Relaxed crystal structures

NiHfTe2 (Cmce), relaxed in r2SCAN+rVV10:
{"group": "Cmce", "cell": {"a": 7.971, "b": 14.758, "c": 6.625}, "sites": [["Ni", "8f", 0, 0.059, 0.1439], ["Hf", "8d", 0.2894, 0, 0], ["Te", "8e", 0.25, 0.1586, 0.25], ["Te", "8f", 0, 0.1089, 0.7613]]}

Li4HfTe4 (I-42m), relaxed in r2SCAN+rVV10:
{"group": "I-42m", "cell": {"a": 6.615, "c": 12.488}, "sites": [["Li", "4c", 0, 0.5, 0], ["Li", "4e", 0, 0, 0.2698], ["Hf", "2a", 0, 0, 0], ["Te", "8i", 0.2655, 0.2655, 0.3742]]}

Cu4HfTe4 (R3m), relaxed in r2SCAN+rVV10:
{"group": "R3m", "cell": {"a": 8.391, "c": 10.473}, "sites": [["Hf", "3a", 0, 0, 0], ["Cu", "9b", 0.8311, 0.1689, 0.1663], ["Cu", "3a", 0, 0, 0.7198], ["Te", "3a", 0, 0, 0.2576], ["Te", "9b", 0.8228, 0.1772, 0.9112]]}
